Relaxed structures from a DFT study of an adatom of Br on free-standing monolayer 2H-WSe2

They can include metastable forms and reference structures, such as a clean host or a free molecule. Learned potentials proposed many of the starting structures, and made any amorphous part.

A slab (BrSe72W36, charge -1), relaxed in HSE06:
109
Lattice="19.7233 0 0 -9.8616 17.0809 0 0 0 19" pbc="T T F"
Se 0 1.887 6.485
Se 3.282 1.897 6.474
Se 6.573 1.897 6.474
Se 9.862 1.896 6.475
Se 13.151 1.896 6.475
Se 16.441 1.897 6.475
Se -1.641 4.742 6.48
Se 1.641 4.742 6.48
Se 4.928 4.745 6.476
Se 8.217 4.745 6.475
Se 11.507 4.745 6.475
Se 14.795 4.745 6.476
Se -3.286 7.592 6.479
Se 0 7.591 6.481
Se 3.286 7.592 6.479
Se 6.573 7.593 6.476
Se 9.862 7.594 6.474
Se 13.151 7.593 6.476
Se -4.932 10.441 6.48
Se -1.644 10.438 6.481
Se 1.644 10.438 6.481
Se 4.932 10.442 6.48
Se 8.216 10.443 6.475
Se 11.507 10.442 6.474
Se -6.583 13.29 6.485
Se -3.291 13.284 6.479
Se 0 13.284 6.479
Se 3.291 13.284 6.48
Se 6.584 13.29 6.485
Se 9.862 13.295 6.479
Se -8.227 16.126 6.479
Se -4.934 16.128 6.474
Se -1.644 16.129 6.476
Se 1.645 16.129 6.476
Se 4.934 16.128 6.475
Se 8.227 16.126 6.479
W 6.572 -0.002 8.134
W 13.151 -0.001 8.135
W -1.643 2.844 8.14
W 1.643 2.844 8.14
W 4.929 2.845 8.134
W 8.217 2.846 8.134
W 11.506 2.846 8.134
W 14.795 2.845 8.135
W -3.286 5.693 8.139
W 0 5.693 8.141
W 3.286 5.693 8.139
W 6.573 5.694 8.136
W 9.862 5.694 8.134
W 13.15 5.694 8.136
W -4.93 8.542 8.139
W -1.643 8.54 8.141
W 1.644 8.54 8.141
W 4.931 8.542 8.139
W 8.218 8.543 8.135
W 11.505 8.543 8.134
W -6.576 11.389 8.14
W -3.288 11.387 8.141
W 0 11.387 8.141
W 3.288 11.387 8.141
W 6.577 11.389 8.141
W 9.862 11.395 8.129
W -4.934 14.234 8.14
W -1.645 14.233 8.139
W 1.645 14.233 8.139
W 4.934 14.234 8.141
W -6.581 17.077 8.129
W 0 17.079 8.136
W 6.582 17.077 8.13
W 8.228 14.239 8.154
W 11.496 14.239 8.153
W 9.862 17.07 8.153
Se 0 1.892 9.808
Se 3.286 1.889 9.797
Se 6.572 1.896 9.795
Se 9.862 1.898 9.795
Se 13.151 1.897 9.795
Se 16.438 1.889 9.797
Se -1.643 4.741 9.801
Se 1.644 4.741 9.801
Se 4.931 4.742 9.797
Se 8.218 4.744 9.795
Se 11.505 4.745 9.795
Se 14.793 4.742 9.797
Se -3.288 7.591 9.8
Se 0 7.59 9.802
Se 3.289 7.591 9.8
Se 6.577 7.593 9.798
Se 9.862 7.594 9.795
Se 13.147 7.593 9.797
Se -4.934 10.44 9.801
Se -1.644 10.439 9.802
Se 1.644 10.438 9.802
Se 4.934 10.44 9.801
Se 8.225 10.444 9.797
Se 11.499 10.444 9.797
Se -6.579 13.288 9.807
Se -3.29 13.287 9.801
Se 0 13.286 9.8
Se 3.29 13.287 9.801
Se 6.58 13.288 9.808
Se 9.862 13.287 9.825
Se -8.22 16.131 9.825
Se -4.939 16.134 9.797
Se -1.646 16.133 9.797
Se 1.646 16.133 9.797
Se 4.939 16.134 9.797
Se 8.22 16.131 9.825
Br 9.86 15.18 12.526

A slab (BrSe72W36, charge -1), relaxed in HSE06:
109
Lattice="19.7233 0 0 -9.8616 17.0809 0 0 0 19" pbc="T T F"
Se 0 1.89 6.417
Se 3.282 1.894 6.422
Se 6.572 1.896 6.421
Se 9.862 1.896 6.422
Se 13.151 1.896 6.421
Se 16.442 1.894 6.423
Se -1.642 4.74 6.422
Se 1.642 4.74 6.422
Se 4.929 4.743 6.421
Se 8.217 4.744 6.422
Se 11.506 4.744 6.422
Se 14.795 4.743 6.421
Se -3.286 7.59 6.422
Se 0 7.59 6.421
Se 3.286 7.59 6.422
Se 6.574 7.592 6.422
Se 9.862 7.592 6.422
Se 13.15 7.592 6.422
Se -4.931 10.439 6.422
Se -1.644 10.438 6.422
Se 1.644 10.438 6.422
Se 4.932 10.439 6.422
Se 8.218 10.441 6.421
Se 11.506 10.441 6.421
Se -6.577 13.288 6.422
Se -3.288 13.285 6.421
Se 0 13.285 6.422
Se 3.289 13.285 6.421
Se 6.578 13.289 6.422
Se 9.862 13.291 6.423
Se -8.224 16.135 6.416
Se -4.935 16.132 6.421
Se -1.645 16.131 6.422
Se 1.645 16.131 6.422
Se 4.936 16.132 6.422
Se 8.224 16.135 6.416
W 0 -0.001 8.092
W 6.572 -0.001 8.082
W 13.152 -0.001 8.082
W -1.634 2.841 8.082
W 1.635 2.841 8.082
W 4.929 2.845 8.08
W 8.217 2.845 8.081
W 11.507 2.845 8.081
W 14.795 2.845 8.08
W -3.285 5.691 8.082
W 0 5.692 8.082
W 3.286 5.691 8.082
W 6.573 5.693 8.082
W 9.862 5.693 8.082
W 13.151 5.693 8.082
W -4.93 8.541 8.082
W -1.643 8.54 8.082
W 1.643 8.54 8.082
W 4.93 8.541 8.082
W 8.218 8.542 8.082
W 11.506 8.542 8.082
W -6.575 11.389 8.082
W -3.287 11.388 8.082
W 0 11.387 8.082
W 3.287 11.388 8.082
W 6.576 11.39 8.082
W 9.862 11.39 8.081
W -8.218 14.245 8.082
W -4.932 14.234 8.082
W -1.644 14.233 8.082
W 1.645 14.233 8.082
W 4.932 14.234 8.082
W 8.219 14.245 8.082
W -6.584 17.075 8.081
W 0 17.079 8.082
W 6.584 17.075 8.081
Se 3.281 1.893 9.744
Se 6.57 1.897 9.742
Se 9.862 1.897 9.742
Se 13.153 1.897 9.742
Se 16.443 1.893 9.744
Se -1.64 4.737 9.744
Se 1.641 4.737 9.744
Se 4.928 4.741 9.742
Se 8.217 4.743 9.742
Se 11.507 4.743 9.742
Se 14.796 4.741 9.743
Se -3.286 7.589 9.743
Se 0 7.589 9.743
Se 3.286 7.589 9.743
Se 6.574 7.591 9.743
Se 9.862 7.592 9.742
Se 13.15 7.591 9.743
Se -4.932 10.44 9.743
Se -1.644 10.438 9.743
Se 1.644 10.438 9.743
Se 4.932 10.44 9.743
Se 8.22 10.442 9.743
Se 11.504 10.442 9.743
Se -6.578 13.291 9.744
Se -3.289 13.286 9.743
Se 0 13.285 9.743
Se 3.289 13.286 9.743
Se 6.579 13.291 9.744
Se 9.862 13.293 9.745
Se -4.939 16.132 9.743
Se -1.646 16.132 9.743
Se 1.646 16.132 9.743
Se 4.939 16.132 9.743
Se 0 1.885 9.764
Se -8.229 16.138 9.765
Se 8.229 16.138 9.765
Br 9.859 17.058 12.584

A slab (BrSe72W36, charge +1, net moment 2 μB), relaxed in HSE06:
109
Lattice="19.7233 0 0 -9.8616 17.0809 0 0 0 19" pbc="T T F"
Se -0.003 1.899 6.493
Se 3.285 1.903 6.493
Se 6.575 1.899 6.496
Se 9.861 1.896 6.495
Se 13.146 1.899 6.496
Se 16.437 1.899 6.497
Se -1.647 4.748 6.496
Se 1.645 4.746 6.498
Se 4.93 4.744 6.496
Se 8.215 4.746 6.496
Se 11.506 4.746 6.495
Se 14.791 4.743 6.496
Se -3.286 7.593 6.496
Se -0.001 7.59 6.496
Se 3.285 7.593 6.496
Se 6.575 7.593 6.496
Se 9.86 7.589 6.496
Se 13.146 7.593 6.496
Se -4.931 10.435 6.496
Se -1.646 10.44 6.496
Se 1.645 10.439 6.497
Se 4.93 10.436 6.496
Se 8.215 10.439 6.496
Se 11.507 10.439 6.497
Se -6.574 13.284 6.493
Se -3.286 13.286 6.497
Se -0.001 13.283 6.496
Se 3.285 13.286 6.496
Se 6.576 13.286 6.497
Se 9.858 13.28 6.493
Se -8.217 16.133 6.502
Se -4.929 16.129 6.493
Se -1.645 16.133 6.495
Se 1.645 16.132 6.496
Se 4.928 16.129 6.496
Se 8.212 16.133 6.493
W 3.303 0.009 8.158
W 6.572 -0.001 8.158
W 13.15 0.002 8.159
W 16.43 0 8.159
W 19.709 0.006 8.157
W 1.64 2.846 8.16
W 4.929 2.846 8.158
W 8.22 2.849 8.158
W 11.501 2.848 8.158
W 14.791 2.844 8.158
W -1.642 2.851 8.158
W -0.001 5.691 8.159
W 3.29 5.696 8.159
W 6.571 5.695 8.159
W 9.861 5.691 8.158
W 13.15 5.695 8.158
W 16.432 5.695 8.159
W -1.642 8.542 8.159
W 1.64 8.542 8.159
W 4.931 8.538 8.159
W 8.219 8.542 8.159
W 11.502 8.541 8.158
W 14.792 8.537 8.159
W -6.57 11.389 8.158
W -3.291 11.387 8.159
W 0 11.384 8.159
W 3.289 11.389 8.159
W 6.571 11.388 8.159
W 9.859 11.384 8.159
W -4.933 14.232 8.159
W -1.641 14.236 8.159
W 1.64 14.235 8.159
W 4.93 14.232 8.159
W 8.221 14.237 8.16
W 11.503 14.22 8.158
W 0 17.078 8.158
Se -0.004 1.901 9.825
Se 3.287 1.904 9.825
Se 6.576 1.899 9.821
Se 9.86 1.896 9.821
Se 13.146 1.9 9.821
Se 16.437 1.899 9.821
Se -1.647 4.748 9.822
Se 1.645 4.746 9.821
Se 4.93 4.744 9.822
Se 8.216 4.746 9.821
Se 11.506 4.746 9.821
Se 14.791 4.743 9.821
Se -3.286 7.592 9.822
Se -0.001 7.589 9.822
Se 3.285 7.593 9.822
Se 6.576 7.592 9.822
Se 9.861 7.589 9.821
Se 13.146 7.593 9.821
Se -4.931 10.435 9.822
Se -1.646 10.44 9.822
Se 1.645 10.439 9.822
Se 4.93 10.436 9.822
Se 8.215 10.438 9.822
Se 11.507 10.439 9.821
Se -6.574 13.282 9.825
Se -3.286 13.286 9.821
Se -0.001 13.283 9.822
Se 3.285 13.287 9.822
Se 6.576 13.286 9.822
Se 9.858 13.278 9.825
Se -8.215 16.133 9.777
Se -4.926 16.129 9.825
Se -1.645 16.133 9.822
Se 1.645 16.133 9.822
Se 4.928 16.13 9.822
Se 8.209 16.133 9.825
Br -8.075 16.112 12.507

A slab (BrSe72W36, net moment 1 μB), relaxed in HSE06:
109
Lattice="19.7233 0 0 -9.8616 17.0809 0 0 0 19" pbc="T T F"
Se 0 1.915 6.485
Se 3.288 1.917 6.483
Se 6.575 1.916 6.482
Se 9.862 1.916 6.482
Se 13.149 1.915 6.482
Se 16.436 1.917 6.483
Se -1.643 4.762 6.483
Se 1.644 4.762 6.483
Se 4.931 4.763 6.482
Se 8.218 4.763 6.482
Se 11.505 4.762 6.482
Se 14.793 4.763 6.482
Se -3.287 7.609 6.482
Se 0 7.609 6.483
Se 3.287 7.609 6.483
Se 6.574 7.609 6.482
Se 9.862 7.61 6.484
Se 13.15 7.608 6.482
Se -4.931 10.456 6.485
Se -1.643 10.456 6.483
Se 1.644 10.456 6.483
Se 4.932 10.456 6.485
Se 8.216 10.454 6.482
Se 11.507 10.454 6.482
Se -6.572 13.302 6.482
Se -3.286 13.302 6.482
Se 0 13.303 6.482
Se 3.286 13.302 6.483
Se 6.572 13.302 6.483
Se 9.862 13.303 6.493
Se -4.931 16.149 6.484
Se -1.643 16.15 6.482
Se 1.644 16.15 6.482
Se 4.932 16.149 6.484
Se -8.217 16.152 6.483
Se 8.217 16.152 6.483
W 0 0.016 8.147
W 3.287 0.021 8.145
W 6.575 0.018 8.144
W 9.862 0.018 8.143
W 13.149 0.018 8.144
W 16.437 0.021 8.145
W -1.644 2.865 8.145
W 1.645 2.865 8.145
W 4.931 2.865 8.144
W 8.218 2.865 8.143
W 11.506 2.865 8.143
W 14.792 2.865 8.144
W -3.287 5.712 8.144
W 0 5.711 8.144
W 3.287 5.712 8.144
W 6.575 5.711 8.144
W 9.862 5.711 8.144
W 13.149 5.711 8.144
W -4.93 8.557 8.145
W -1.644 8.558 8.144
W 1.644 8.558 8.144
W 4.931 8.557 8.145
W 8.215 8.557 8.145
W 11.508 8.557 8.145
W -6.576 11.406 8.147
W -3.286 11.405 8.145
W 0 11.405 8.144
W 3.286 11.405 8.145
W 6.576 11.406 8.147
W 9.862 11.389 8.147
W -4.928 14.25 8.145
W 4.929 14.25 8.145
W -8.204 14.259 8.148
W -1.643 14.252 8.144
W 1.643 14.252 8.144
W 8.204 14.259 8.148
Se 0 1.917 9.807
Se 3.289 1.918 9.807
Se 6.575 1.916 9.805
Se 9.862 1.916 9.804
Se 13.149 1.916 9.805
Se 16.435 1.918 9.807
Se -1.643 4.763 9.806
Se 1.644 4.763 9.806
Se 4.931 4.762 9.805
Se 8.218 4.762 9.805
Se 11.505 4.762 9.805
Se 14.792 4.762 9.805
Se -3.287 7.609 9.806
Se 0 7.609 9.806
Se 3.287 7.609 9.806
Se 6.573 7.607 9.807
Se 9.862 7.608 9.805
Se 13.151 7.607 9.807
Se 8.214 10.45 9.811
Se 11.51 10.45 9.811
Se -4.929 10.455 9.806
Se -1.643 10.456 9.806
Se 1.643 10.456 9.806
Se 4.93 10.455 9.806
Se -6.566 13.302 9.811
Se -3.284 13.303 9.807
Se 0 13.303 9.805
Se 3.285 13.303 9.807
Se 6.566 13.302 9.812
Se 9.862 13.302 9.763
Se -8.214 16.157 9.811
Se -4.93 16.15 9.806
Se -1.643 16.15 9.805
Se 1.643 16.15 9.805
Se 4.93 16.15 9.806
Se 8.215 16.157 9.811
Br 9.856 13.258 12.518

A slab (BrSe72W36, net moment 1 μB), relaxed in HSE06:
109
Lattice="19.7233 0 0 -9.8616 17.0809 0 0 0 19" pbc="T T F"
Se 0.001 1.901 6.483
Se 3.287 1.898 6.485
Se 6.575 1.898 6.482
Se 9.862 1.898 6.482
Se 13.15 1.898 6.484
Se 16.436 1.901 6.483
Se -1.643 4.744 6.485
Se 1.644 4.746 6.483
Se 4.931 4.745 6.482
Se 8.218 4.745 6.482
Se 11.506 4.745 6.482
Se 14.793 4.746 6.483
Se -3.287 7.592 6.483
Se 0 7.592 6.483
Se 3.287 7.592 6.483
Se 6.575 7.592 6.482
Se 9.862 7.592 6.482
Se 13.15 7.592 6.483
Se -4.93 10.439 6.483
Se -1.643 10.438 6.483
Se 1.644 10.438 6.483
Se 4.93 10.438 6.483
Se 8.219 10.439 6.484
Se 11.507 10.438 6.483
Se -6.575 13.286 6.485
Se -3.287 13.285 6.483
Se 0 13.285 6.483
Se 3.288 13.286 6.485
Se 6.573 13.283 6.482
Se 9.864 13.283 6.483
Se -8.215 16.132 6.483
Se -4.929 16.132 6.483
Se -1.643 16.132 6.483
Se 1.643 16.132 6.483
Se 4.929 16.132 6.482
Se 8.219 16.132 6.493
W 0.014 0.008 8.148
W 6.575 0.001 8.144
W 9.862 0.001 8.144
W 16.422 0.008 8.148
W -1.643 2.846 8.147
W 1.643 2.85 8.146
W 4.932 2.847 8.144
W 8.218 2.847 8.144
W 11.505 2.847 8.144
W 14.794 2.85 8.145
W -3.288 5.695 8.145
W 0.001 5.695 8.145
W 3.288 5.694 8.144
W 6.575 5.694 8.144
W 9.862 5.694 8.144
W 13.149 5.694 8.144
W -4.93 8.541 8.145
W -1.643 8.54 8.145
W 1.644 8.541 8.145
W 4.931 8.54 8.144
W 8.218 8.54 8.144
W 11.506 8.54 8.144
W -6.574 11.386 8.145
W -3.287 11.387 8.145
W 0 11.387 8.145
W 3.287 11.386 8.145
W 6.572 11.387 8.145
W 9.865 11.387 8.145
W -8.219 14.235 8.147
W -4.929 14.235 8.145
W -1.643 14.234 8.145
W 1.643 14.235 8.145
W 4.932 14.235 8.147
W 8.218 14.218 8.148
W -6.572 17.079 8.146
W 3.285 17.079 8.145
Se 0.004 1.905 9.812
Se 3.289 1.899 9.806
Se 6.575 1.898 9.806
Se 9.862 1.898 9.806
Se 13.148 1.899 9.806
Se 16.433 1.905 9.811
Se -1.643 4.746 9.807
Se 1.645 4.747 9.807
Se 4.932 4.745 9.806
Se 8.218 4.745 9.805
Se 11.505 4.745 9.806
Se 14.792 4.747 9.807
Se -3.287 7.592 9.807
Se 0 7.592 9.807
Se 3.288 7.592 9.806
Se 6.575 7.591 9.806
Se 9.862 7.591 9.806
Se 13.149 7.592 9.806
Se -4.93 10.438 9.807
Se -1.643 10.439 9.806
Se 1.644 10.438 9.807
Se 4.93 10.436 9.807
Se 8.218 10.437 9.806
Se 11.507 10.436 9.807
Se -6.573 13.285 9.807
Se -3.286 13.285 9.807
Se 0 13.285 9.807
Se 3.286 13.285 9.806
Se 6.57 13.279 9.811
Se 9.867 13.279 9.812
Se -8.21 16.131 9.812
Se -4.928 16.132 9.807
Se -1.643 16.132 9.806
Se 1.641 16.132 9.807
Se 4.923 16.131 9.811
Se 8.218 16.132 9.763
Br 8.19 16.1 12.518

A slab (BrSe72W36, net moment 1 μB), relaxed in HSE06:
109
Lattice="19.7233 0 0 -9.8616 17.0809 0 0 0 19" pbc="T T F"
Se 0.002 1.898 6.483
Se 3.291 1.898 6.483
Se 6.576 1.895 6.485
Se 9.864 1.896 6.483
Se 13.151 1.896 6.483
Se 16.439 1.895 6.485
Se -1.641 4.744 6.483
Se 1.646 4.742 6.486
Se 4.934 4.744 6.483
Se 8.221 4.743 6.483
Se 11.508 4.743 6.483
Se 14.795 4.743 6.483
Se -3.284 7.59 6.483
Se 0.003 7.59 6.483
Se 3.29 7.59 6.483
Se 6.577 7.59 6.483
Se 9.864 7.59 6.483
Se 13.151 7.59 6.483
Se -4.927 10.436 6.483
Se -1.641 10.436 6.483
Se 1.646 10.436 6.484
Se 4.933 10.436 6.484
Se 8.22 10.436 6.484
Se 11.508 10.437 6.485
Se -6.57 13.281 6.483
Se -3.285 13.283 6.486
Se 0.003 13.283 6.483
Se 3.29 13.283 6.483
Se 6.578 13.283 6.486
Se 9.863 13.281 6.484
Se -8.216 16.13 6.494
Se -4.926 16.129 6.483
Se -1.64 16.129 6.483
Se 1.646 16.13 6.483
Se 4.932 16.129 6.483
Se 8.218 16.129 6.483
W 3.304 0.006 8.148
W 9.864 -0.002 8.144
W 13.151 -0.002 8.145
W 19.712 0.006 8.149
W -1.641 2.848 8.146
W 1.646 2.843 8.148
W 4.933 2.848 8.146
W 8.221 2.845 8.144
W 11.508 2.845 8.144
W 14.794 2.845 8.145
W -3.285 5.692 8.144
W 0.002 5.692 8.145
W 3.291 5.692 8.145
W 6.577 5.692 8.145
W 9.864 5.692 8.144
W 13.151 5.692 8.144
W -4.928 8.538 8.144
W -1.641 8.539 8.145
W 1.646 8.538 8.145
W 4.933 8.539 8.145
W 8.221 8.538 8.145
W 11.508 8.538 8.145
W -6.569 11.385 8.146
W -3.284 11.384 8.145
W 0.003 11.385 8.145
W 3.29 11.385 8.145
W 6.577 11.384 8.146
W 9.861 11.385 8.146
W -4.929 14.233 8.148
W -1.64 14.232 8.145
W 1.646 14.232 8.145
W 4.932 14.232 8.146
W 8.222 14.233 8.148
W 11.508 14.216 8.149
W -3.283 17.077 8.146
W 6.575 17.077 8.146
Se -0.001 1.904 9.812
Se 3.293 1.903 9.812
Se 6.578 1.896 9.806
Se 9.864 1.896 9.806
Se 13.151 1.896 9.806
Se 16.437 1.897 9.807
Se -1.642 4.745 9.808
Se 1.646 4.744 9.807
Se 4.934 4.745 9.808
Se 8.221 4.743 9.806
Se 11.508 4.743 9.805
Se 14.794 4.743 9.806
Se -3.285 7.59 9.806
Se 0.003 7.59 9.807
Se 3.29 7.59 9.807
Se 6.577 7.589 9.806
Se 9.864 7.589 9.806
Se 13.151 7.589 9.806
Se -4.927 10.434 9.807
Se -1.641 10.436 9.807
Se 1.646 10.436 9.806
Se 4.933 10.436 9.807
Se 8.219 10.434 9.808
Se 11.508 10.435 9.806
Se -6.567 13.277 9.812
Se -3.283 13.282 9.807
Se 0.003 13.283 9.807
Se 3.289 13.283 9.807
Se 6.576 13.282 9.807
Se 9.86 13.277 9.812
Se -8.215 16.129 9.764
Se -4.92 16.129 9.812
Se -1.638 16.13 9.807
Se 1.646 16.13 9.806
Se 4.93 16.13 9.808
Se 8.212 16.129 9.812
Br -8.16 16.076 12.517

A slab (BrSe72W36, charge -1), relaxed in HSE06:
109
Lattice="19.7233 0 0 -9.8616 17.0809 0 0 0 19" pbc="T T F"
Se -0.01 1.906 6.473
Se 3.273 1.896 6.484
Se 6.555 1.906 6.474
Se 9.845 1.905 6.474
Se 13.134 1.905 6.474
Se 16.423 1.905 6.473
Se -1.656 4.754 6.475
Se 1.631 4.751 6.479
Se 4.914 4.75 6.479
Se 8.201 4.754 6.475
Se 11.489 4.754 6.474
Se 14.779 4.754 6.474
Se -3.3 7.602 6.475
Se -0.014 7.601 6.478
Se 3.273 7.6 6.48
Se 6.559 7.601 6.478
Se 9.845 7.602 6.475
Se 13.134 7.602 6.474
Se 1.629 10.447 6.48
Se 4.917 10.447 6.479
Se -4.943 10.451 6.474
Se -1.66 10.45 6.479
Se 8.205 10.45 6.479
Se 11.489 10.451 6.474
Se -6.589 13.304 6.478
Se -3.311 13.299 6.484
Se -0.018 13.293 6.479
Se 3.273 13.292 6.478
Se 6.564 13.293 6.479
Se 9.856 13.299 6.484
Se -8.223 16.135 6.478
Se -4.954 16.135 6.479
Se -1.661 16.137 6.474
Se 1.628 16.138 6.475
Se 4.917 16.138 6.475
Se 8.207 16.137 6.473
W 6.553 0.005 8.129
W 9.845 0.007 8.134
W 13.134 0.007 8.135
W 16.424 0.007 8.133
W 19.716 0.005 8.129
W 1.63 2.853 8.139
W 4.915 2.853 8.14
W 8.201 2.854 8.134
W 11.49 2.855 8.133
W 14.779 2.855 8.133
W 18.067 2.854 8.133
W -0.013 5.702 8.138
W 3.273 5.702 8.14
W 6.558 5.702 8.138
W 9.846 5.703 8.135
W 13.134 5.703 8.134
W 16.423 5.703 8.135
W 1.629 8.549 8.14
W 4.916 8.549 8.14
W -1.658 8.551 8.138
W 8.203 8.551 8.138
W 11.491 8.551 8.134
W 14.778 8.551 8.134
W -3.304 11.398 8.14
W -0.015 11.396 8.14
W 3.273 11.396 8.14
W 6.56 11.396 8.14
W 9.849 11.398 8.139
W 13.134 11.404 8.129
W -1.661 14.243 8.14
W 1.628 14.242 8.138
W 4.917 14.242 8.137
W 8.206 14.243 8.139
W -8.223 14.248 8.153
W -4.955 14.248 8.153
W -6.589 17.079 8.153
Se -0.013 1.898 9.796
Se 3.272 1.901 9.807
Se 6.558 1.898 9.797
Se 9.845 1.905 9.794
Se 13.134 1.906 9.794
Se 16.424 1.905 9.794
Se 1.629 4.75 9.8
Se 4.916 4.75 9.8
Se -1.658 4.751 9.796
Se 8.203 4.751 9.797
Se 11.491 4.753 9.795
Se 14.778 4.753 9.794
Se -3.304 7.602 9.796
Se -0.016 7.599 9.799
Se 3.273 7.599 9.801
Se 6.561 7.6 9.799
Se 9.849 7.602 9.796
Se 13.134 7.602 9.794
Se -1.661 10.449 9.8
Se 1.628 10.447 9.801
Se 4.917 10.447 9.801
Se 8.206 10.449 9.8
Se -4.952 10.452 9.797
Se 11.497 10.452 9.796
Se -6.589 13.296 9.824
Se -3.307 13.297 9.807
Se -0.018 13.295 9.8
Se 3.273 13.295 9.799
Se 6.563 13.296 9.8
Se 9.852 13.297 9.807
Se -8.231 16.14 9.825
Se -4.947 16.14 9.825
Se -1.666 16.143 9.797
Se 1.627 16.141 9.796
Se 4.919 16.142 9.796
Se 8.211 16.143 9.796
Br -6.589 15.192 12.527

A slab (BrSe72W36, charge +1), relaxed in rev-vdW-DF2:
109
Lattice="19.8263 0 0 -9.9132 17.1701 0 0 0 19" pbc="T T F"
Se 0.006 1.921 6.698
Se 3.305 1.908 6.705
Se 6.609 1.909 6.694
Se 9.912 1.909 6.694
Se 13.216 1.908 6.705
Se 16.516 1.921 6.698
Se -1.652 4.769 6.707
Se 1.655 4.775 6.697
Se 4.958 4.769 6.694
Se 8.261 4.769 6.694
Se 11.563 4.769 6.694
Se 14.867 4.775 6.697
Se -3.305 7.632 6.696
Se 0 7.632 6.696
Se 3.304 7.631 6.696
Se 6.61 7.63 6.694
Se 9.912 7.63 6.694
Se 13.217 7.631 6.696
Se -4.956 10.492 6.696
Se -1.652 10.493 6.697
Se 1.652 10.492 6.696
Se 4.953 10.487 6.697
Se 8.261 10.492 6.705
Se 11.569 10.487 6.697
Se 6.6 13.342 6.698
Se 9.922 13.343 6.698
Se -6.609 13.355 6.707
Se -3.304 13.354 6.696
Se -0.001 13.354 6.696
Se 3.305 13.355 6.707
Se -8.246 16.214 6.698
Se -4.95 16.216 6.697
Se -1.652 16.217 6.696
Se 1.646 16.216 6.697
Se 4.942 16.214 6.697
Se 8.261 16.216 6.752
W 0.063 0.037 8.395
W 6.611 0.003 8.378
W 9.91 0.003 8.378
W 16.458 0.037 8.394
W 1.654 2.875 8.386
W 4.961 2.864 8.38
W 8.261 2.862 8.376
W 11.56 2.864 8.379
W 14.868 2.875 8.385
W 18.174 2.858 8.39
W 0.005 5.727 8.382
W 3.308 5.724 8.379
W 6.609 5.723 8.376
W 9.913 5.723 8.376
W 13.213 5.724 8.378
W 16.517 5.727 8.382
W -4.957 8.585 8.378
W -1.652 8.584 8.379
W 1.652 8.585 8.378
W 4.958 8.581 8.378
W 8.261 8.579 8.379
W 11.564 8.581 8.378
W -3.305 11.447 8.379
W 0 11.447 8.379
W 3.304 11.441 8.382
W 6.598 11.438 8.385
W 9.924 11.438 8.385
W 13.218 11.441 8.382
W 8.261 14.235 8.395
W -8.264 14.31 8.389
W -4.951 14.311 8.382
W -1.652 14.308 8.378
W 1.647 14.311 8.382
W 4.959 14.31 8.389
W -6.596 17.165 8.385
W 3.291 17.165 8.385
Se 8.261 16.216 9.886
Se 0.014 1.939 10.078
Se 3.313 1.913 10.062
Se 6.612 1.91 10.061
Se 9.909 1.91 10.061
Se 13.208 1.913 10.062
Se 16.508 1.939 10.078
Se -1.652 4.779 10.063
Se 1.659 4.783 10.066
Se 4.96 4.771 10.061
Se 8.261 4.769 10.058
Se 11.561 4.771 10.061
Se 14.863 4.783 10.066
Se -3.305 7.635 10.062
Se 0 7.635 10.062
Se 3.305 7.631 10.06
Se 6.609 7.627 10.061
Se 9.913 7.627 10.061
Se 13.217 7.631 10.06
Se -4.954 10.491 10.063
Se -1.652 10.493 10.06
Se 1.649 10.491 10.062
Se 4.948 10.48 10.066
Se 8.261 10.482 10.062
Se 11.574 10.48 10.066
Se -6.601 13.35 10.063
Se 3.296 13.35 10.063
Se 6.589 13.326 10.078
Se 9.933 13.327 10.078
Se -3.301 13.353 10.062
Se -0.003 13.353 10.062
Se -8.227 16.213 10.078
Se -4.941 16.215 10.066
Se -1.652 16.217 10.06
Se 1.636 16.215 10.066
Se 4.922 16.213 10.077
Br 8.258 16.214 12.306
